Relaxed structures: I4/mmm NbPd3(001) on Fm-3m TiN(100)

5 cells of NbPd3(001) on 9 of TiN(100), with [2-10] along [011]; the film is strained by +3.1% and +3.1% in the plane and −3.1% along its normal. The learned potential PET-MAD placed the film on the substrate, for up to three pairs of terminations. DFT then relaxed up to 6 Å on each side of the interface, with the rest of the substrate held and the rest of the film rigid, and the same atoms of each slab alone.

The interface (54 N, 15 Nb, 45 Pd and 54 Ti atoms), relaxed in r2SCAN+rVV10:
168
Lattice="8.9787 0 0 0 8.9787 0 0 0 35.84" pbc="T T F"
N 0.001 0 6.689
N 2.994 0 6.689
N 5.987 0 6.689
N 0.001 2.993 6.689
N 2.994 2.993 6.689
N 5.987 2.993 6.689
N 0.001 5.985 6.689
N 2.994 5.985 6.689
N 5.987 5.985 6.689
Ti 1.496 1.494 6.871
Ti 4.489 1.494 6.871
Ti 7.482 1.494 6.871
Ti 1.496 4.487 6.871
Ti 4.489 4.487 6.871
Ti 7.482 4.487 6.871
Ti 1.496 7.48 6.871
Ti 4.489 7.48 6.871
Ti 7.482 7.48 6.871
N 1.496 1.495 8.852
N 4.489 1.495 8.852
N 7.482 1.495 8.852
Ti 2.991 2.991 8.872
Ti 5.984 2.991 8.872
Ti 8.976 2.991 8.872
N 1.496 4.488 8.852
N 4.489 4.488 8.852
N 7.482 4.488 8.852
Ti 2.991 5.984 8.872
Ti 5.984 5.984 8.872
Ti 8.976 5.984 8.872
N 1.496 7.481 8.852
N 4.489 7.481 8.852
N 7.482 7.481 8.852
Ti 2.991 8.977 8.872
Ti 5.984 8.977 8.872
Ti 8.976 8.977 8.872
Ti 1.494 1.496 10.952
Ti 4.487 1.496 10.952
Ti 7.48 1.496 10.952
N -0.001 2.992 10.982
N 2.992 2.992 10.982
N 5.985 2.992 10.982
Ti 1.494 4.489 10.952
Ti 4.487 4.489 10.952
Ti 7.48 4.489 10.952
N -0.001 5.984 10.982
N 2.992 5.984 10.982
N 5.985 5.984 10.982
Ti 1.494 7.482 10.952
Ti 4.487 7.482 10.952
Ti 7.48 7.482 10.952
N -0.001 8.977 10.982
N 2.992 8.977 10.982
N 5.985 8.977 10.982
Ti 2.992 -0.001 13.102
Ti 5.984 0 13.073
N 1.497 1.491 13.07
N 4.484 1.494 13.07
N 7.482 1.494 13.053
Ti 0.004 2.993 13.077
Ti 2.991 2.991 13.073
Ti 5.985 2.987 13.077
N 1.498 4.489 13.053
N 4.486 4.488 13.053
N 7.481 4.488 13.056
Ti 2.992 5.986 13.073
Ti 5.98 5.984 13.077
Ti 8.977 5.99 13.077
N 1.5 7.483 13.07
N 4.487 7.486 13.07
N 7.48 7.484 13.053
Ti 0 8.977 13.073
Ti 7.48 1.492 15.119
Ti 1.499 4.488 15.12
Ti 4.485 4.489 15.119
Ti 7.482 7.485 15.119
N 2.992 -0.001 15.224
N 5.974 0.009 15.181
Ti 1.47 1.475 15.217
Ti 4.468 1.521 15.217
N 2.982 2.981 15.181
N 5.979 2.998 15.184
N 8.972 2.986 15.184
Ti 7.482 4.489 15.176
N 0.005 5.979 15.184
N 3.002 5.996 15.181
N 5.99 5.991 15.184
Ti 1.517 7.456 15.218
Ti 4.514 7.503 15.217
N 0.01 8.968 15.181
Ti 6.025 0.068 17.22
N 7.481 1.48 17.238
Ti 2.924 3.032 17.221
Ti 5.977 3.03 17.21
Ti 8.94 2.983 17.21
N 1.512 4.488 17.238
N 4.474 4.489 17.237
Ti 0.008 5.947 17.21
Ti 3.062 5.946 17.22
Ti 6.023 5.993 17.209
N 7.482 7.497 17.238
Ti 8.938 8.909 17.22
Ti 2.993 8.977 17.299
N 1.426 1.47 17.372
N 4.463 1.566 17.372
N 7.482 4.488 17.426
N 1.521 7.411 17.371
N 4.559 7.507 17.372
Pd 7.14 1.657 19.333
Pd 1.334 4.144 19.333
Pd 4.651 4.829 19.331
Pd 7.825 7.32 19.332
Nb 0.902 1.37 19.454
Nb 4.365 2.091 19.454
Nb 1.621 6.885 19.453
Nb 5.088 7.604 19.453
Nb 7.483 4.488 19.596
Pd 2.995 8.976 19.995
Pd 8.489 2.757 21.47
Pd 5.755 3.484 21.47
Pd 0.237 5.49 21.472
Pd 6.483 6.218 21.472
Pd 2.996 4.487 21.578
Pd 7.487 8.977 21.578
Pd 4.893 0.841 21.669
Pd 2.152 1.894 21.67
Pd 3.84 7.08 21.67
Pd 1.1 8.132 21.671
Pd 0.287 0.958 23.477
Nb 6.671 1.786 23.461
Pd 3.956 2.707 23.477
Nb 1.208 3.672 23.461
Pd 7.485 4.487 23.455
Nb 4.785 5.302 23.461
Pd 2.037 6.266 23.477
Nb 8.301 7.188 23.462
Pd 5.706 8.017 23.477
Nb 2.997 8.976 23.482
Pd 4.793 0.896 25.388
Pd 2.098 1.793 25.388
Pd 8.384 2.692 25.388
Pd 5.69 3.589 25.388
Pd 2.997 4.487 25.388
Pd 0.302 5.384 25.388
Pd 6.588 6.283 25.388
Pd 3.894 7.18 25.388
Pd 1.201 8.079 25.388
Pd 7.485 8.976 25.388
Pd 6.585 1.792 27.342
Pd 1.198 3.588 27.342
Pd 4.79 5.384 27.342
Pd 8.381 7.18 27.342
Pd 2.994 8.975 27.342
Nb 0.308 0.901 27.371
Nb 3.899 2.697 27.371
Nb 7.491 4.493 27.371
Nb 2.103 6.289 27.371
Nb 5.695 8.084 27.371
Pd 4.792 0.895 29.14
Pd 2.1 1.794 29.139
Pd 8.384 2.691 29.14
Pd 5.691 3.59 29.139
Pd 2.997 4.487 29.14
Pd 0.304 5.385 29.139
Pd 6.588 6.283 29.14
Pd 3.896 7.181 29.139
Pd 1.201 8.079 29.14
Pd 7.487 8.977 29.139

The strained slab of I4/mmm NbPd3(001) alone (15 Nb and 45 Pd atoms), relaxed in r2SCAN+rVV10:
60
Lattice="8.9787 0 0 0 8.9787 0 0 0 23.04" pbc="T T F"
Nb 0.308 0.894 6.829
Pd 6.591 1.791 6.752
Nb 3.899 2.69 6.829
Pd 1.204 3.587 6.752
Nb 7.491 4.486 6.829
Pd 4.795 5.382 6.752
Nb 2.104 6.282 6.829
Pd 8.387 7.178 6.752
Nb 5.695 8.077 6.829
Pd 2.999 8.974 6.752
Pd 4.796 0.894 8.662
Pd 2.103 1.792 8.662
Pd 8.388 2.689 8.662
Pd 5.695 3.588 8.662
Pd 3 4.485 8.662
Pd 0.307 5.383 8.662
Pd 6.592 6.281 8.662
Pd 3.899 7.179 8.662
Pd 1.205 8.077 8.662
Pd 7.49 8.975 8.662
Pd 0.307 0.893 10.605
Nb 6.592 1.792 10.639
Pd 3.899 2.689 10.605
Nb 1.205 3.588 10.639
Pd 7.49 4.485 10.605
Nb 4.796 5.383 10.639
Pd 2.103 6.28 10.605
Nb 8.388 7.179 10.639
Pd 5.695 8.076 10.605
Nb 3.001 8.975 10.639
Pd 4.797 0.893 12.524
Pd 2.103 1.791 12.525
Pd 8.389 2.689 12.524
Pd 5.694 3.586 12.525
Pd 3.001 4.485 12.524
Pd 0.307 5.382 12.525
Pd 6.593 6.281 12.524
Pd 3.898 7.178 12.525
Pd 1.206 8.076 12.524
Pd 7.49 8.974 12.525
Nb 0.312 0.899 14.507
Pd 6.59 1.79 14.479
Nb 3.904 2.695 14.507
Pd 1.203 3.586 14.479
Nb 7.495 4.491 14.507
Pd 4.794 5.382 14.479
Nb 2.108 6.286 14.507
Pd 8.386 7.177 14.479
Nb 5.7 8.082 14.507
Pd 2.999 8.973 14.479
Pd 4.797 0.893 16.276
Pd 2.105 1.791 16.276
Pd 8.388 2.689 16.276
Pd 5.696 3.587 16.276
Pd 3.001 4.485 16.276
Pd 0.309 5.383 16.276
Pd 6.593 6.28 16.276
Pd 3.9 7.179 16.276
Pd 1.205 8.076 16.276
Pd 7.492 8.974 16.276

The interface (54 N, 15 Nb, 45 Pd and 54 Ti atoms), relaxed in r2SCAN+rVV10:
168
Lattice="8.9787 0 0 0 8.9787 0 0 0 35.84" pbc="T T F"
N 0.001 0 6.608
N 2.994 0 6.608
N 5.987 0 6.608
N 0.001 2.993 6.608
N 2.994 2.993 6.608
N 5.987 2.993 6.608
N 0.001 5.985 6.608
N 2.994 5.985 6.608
N 5.987 5.985 6.608
Ti 1.496 1.494 6.791
Ti 4.489 1.494 6.791
Ti 7.482 1.494 6.791
Ti 1.496 4.487 6.791
Ti 4.489 4.487 6.791
Ti 7.482 4.487 6.791
Ti 1.496 7.48 6.791
Ti 4.489 7.48 6.791
Ti 7.482 7.48 6.791
N 1.496 1.495 8.771
N 4.489 1.495 8.771
N 7.482 1.495 8.771
Ti 2.991 2.991 8.792
Ti 5.984 2.991 8.792
Ti 8.976 2.991 8.792
N 1.496 4.488 8.771
N 4.489 4.488 8.771
N 7.482 4.488 8.771
Ti 2.991 5.984 8.792
Ti 5.984 5.984 8.792
Ti 8.976 5.984 8.792
N 1.496 7.481 8.771
N 4.489 7.481 8.771
N 7.482 7.481 8.771
Ti 2.991 8.977 8.792
Ti 5.984 8.977 8.792
Ti 8.976 8.977 8.792
Ti 1.494 1.496 10.872
Ti 4.487 1.496 10.872
Ti 7.48 1.496 10.872
N -0.001 2.992 10.901
N 2.992 2.992 10.901
N 5.985 2.992 10.901
Ti 1.494 4.489 10.872
Ti 4.487 4.489 10.872
Ti 7.48 4.489 10.872
N -0.001 5.984 10.901
N 2.992 5.984 10.901
N 5.985 5.984 10.901
Ti 1.494 7.482 10.872
Ti 4.487 7.482 10.872
Ti 7.48 7.482 10.872
N -0.001 8.977 10.901
N 2.992 8.977 10.901
N 5.985 8.977 10.901
Ti 2.989 0.001 12.998
N 1.493 1.494 12.966
N 4.486 1.5 12.981
N 7.477 1.495 12.981
Ti 0.007 2.99 13.002
Ti 2.983 2.995 13.003
Ti 5.983 2.992 13.012
N 1.496 4.492 12.966
N 4.491 4.491 12.981
N 7.482 4.485 12.982
Ti 0.002 5.984 12.998
Ti 2.993 5.989 12.998
Ti 5.986 5.994 13.002
N 1.495 7.482 12.956
N 4.485 7.483 12.966
N 7.483 7.48 12.966
Ti 5.982 8.97 13.003
Ti 8.976 8.976 12.998
N 2.983 0.008 15.128
N 5.976 0.004 15.142
Ti 1.481 1.51 15.065
Ti 4.481 1.517 15.078
Ti 7.459 1.491 15.078
N 2.994 3 15.142
N 5.983 2.993 15.15
N 8.972 2.985 15.143
Ti 1.506 4.476 15.066
Ti 4.507 4.495 15.078
Ti 7.486 4.468 15.079
N 0.005 5.977 15.129
N 2.999 5.993 15.129
N 5.992 5.981 15.143
Ti 1.495 7.481 15.05
Ti 4.501 7.494 15.065
Ti 7.467 7.47 15.066
N 8.969 8.971 15.128
N 1.495 7.482 17.119
Ti 2.921 0.033 17.159
N 1.488 1.495 17.176
N 4.462 1.517 17.233
N 7.459 1.472 17.234
Ti 0.001 2.928 17.194
Ti 5.979 2.993 17.175
Ti 2.98 3.055 17.192
N 1.499 4.49 17.179
N 4.507 4.513 17.232
N 7.503 4.469 17.233
Ti 0.072 5.953 17.159
Ti 6.049 5.993 17.195
Ti 3.026 6.058 17.159
N 4.487 7.488 17.177
N 7.482 7.476 17.178
Ti 8.946 8.907 17.159
Ti 5.921 8.973 17.191
Pd 6.955 1.219 19.474
Pd 4.185 2.013 19.475
Pd 7.748 3.989 19.471
Pd 4.979 4.783 19.472
Pd 1.478 3.003 19.612
Pd 5.962 7.491 19.611
Pd 0.59 0.315 19.715
Pd 2.362 5.692 19.711
Pd 8.65 6.606 19.707
Pd 3.274 8.378 19.718
Pd 5.149 0.35 21.42
Pd 8.617 2.188 21.42
Nb 5.966 3.002 21.373
Pd 3.315 3.82 21.419
Pd 6.781 5.653 21.418
Nb 2.416 1.228 21.479
Nb 0.534 4.782 21.478
Nb 4.187 6.549 21.478
Pd 1.47 7.489 21.494
Nb 7.74 8.431 21.479
Pd 0.576 0.334 23.387
Pd 6.872 1.23 23.405
Pd 4.192 2.095 23.405
Pd 1.475 3.003 23.393
Pd 7.737 3.911 23.405
Pd 5.057 4.774 23.406
Pd 2.374 5.673 23.388
Pd 8.633 6.592 23.389
Pd 5.964 7.492 23.393
Pd 3.294 8.39 23.386
Nb 5.063 0.309 25.288
Pd 2.377 1.206 25.335
Nb 8.654 2.105 25.288
Pd 5.968 3.002 25.335
Nb 3.267 3.901 25.288
Pd 0.581 4.798 25.335
Nb 6.859 5.697 25.288
Pd 4.173 6.593 25.335
Nb 1.471 7.492 25.288
Pd 7.764 8.389 25.335
Pd 0.581 0.309 27.282
Pd 6.867 1.206 27.282
Pd 4.173 2.104 27.282
Pd 1.48 3.002 27.282
Pd 7.764 3.9 27.282
Pd 5.071 4.798 27.282
Pd 2.377 5.696 27.282
Pd 8.662 6.594 27.282
Pd 5.968 7.492 27.282
Pd 3.275 8.389 27.282
Nb 2.377 1.209 29.107
Nb 5.969 3.005 29.107
Nb 0.581 4.801 29.107
Nb 4.173 6.596 29.107
Nb 7.764 8.392 29.107
Pd 5.069 0.309 29.163
Pd 8.661 2.105 29.163
Pd 3.273 3.9 29.163
Pd 6.865 5.696 29.163
Pd 1.478 7.492 29.163

The strained slab of I4/mmm NbPd3(001) alone (15 Nb and 45 Pd atoms), relaxed in r2SCAN+rVV10:
60
Lattice="8.9787 0 0 0 8.9787 0 0 0 23.04" pbc="T T F"
Pd 0.575 0.311 6.77
Pd 6.86 1.209 6.771
Pd 4.167 2.107 6.771
Pd 1.473 3.005 6.77
Pd 7.759 3.903 6.771
Pd 5.064 4.8 6.77
Pd 2.371 5.699 6.77
Pd 8.655 6.596 6.771
Pd 5.963 7.494 6.77
Pd 3.269 8.392 6.771
Pd 5.065 0.31 8.55
Pd 8.656 2.106 8.549
Pd 3.268 3.903 8.549
Pd 6.859 5.698 8.549
Pd 1.473 7.494 8.549
Nb 2.37 1.21 8.56
Nb 5.962 3.006 8.56
Nb 0.576 4.801 8.56
Nb 4.167 6.598 8.56
Nb 7.758 8.393 8.56
Pd 0.575 0.311 10.522
Pd 6.86 1.209 10.522
Pd 4.167 2.107 10.521
Pd 1.473 3.004 10.522
Pd 7.758 3.903 10.521
Pd 5.064 4.8 10.522
Pd 2.371 5.699 10.522
Pd 8.655 6.596 10.521
Pd 5.963 7.495 10.522
Pd 3.268 8.391 10.521
Nb 5.061 0.311 12.4
Pd 2.375 1.208 12.446
Nb 8.652 2.107 12.4
Pd 5.966 3.004 12.446
Nb 3.265 3.903 12.4
Pd 0.579 4.799 12.446
Nb 6.856 5.699 12.4
Pd 4.17 6.595 12.446
Nb 1.469 7.494 12.4
Pd 7.762 8.391 12.446
Pd 0.579 0.311 14.393
Pd 6.865 1.208 14.394
Pd 4.171 2.106 14.393
Pd 1.477 3.004 14.394
Pd 7.762 3.902 14.393
Pd 5.069 4.8 14.394
Pd 2.375 5.698 14.393
Pd 8.66 6.596 14.394
Pd 5.966 7.494 14.393
Pd 3.273 8.391 14.394
Nb 2.375 1.211 16.218
Nb 5.966 3.007 16.218
Nb 0.579 4.802 16.218
Nb 4.171 6.598 16.218
Nb 7.762 8.394 16.218
Pd 5.067 0.311 16.274
Pd 8.658 2.107 16.274
Pd 3.271 3.902 16.274
Pd 6.863 5.698 16.274
Pd 1.475 7.494 16.274
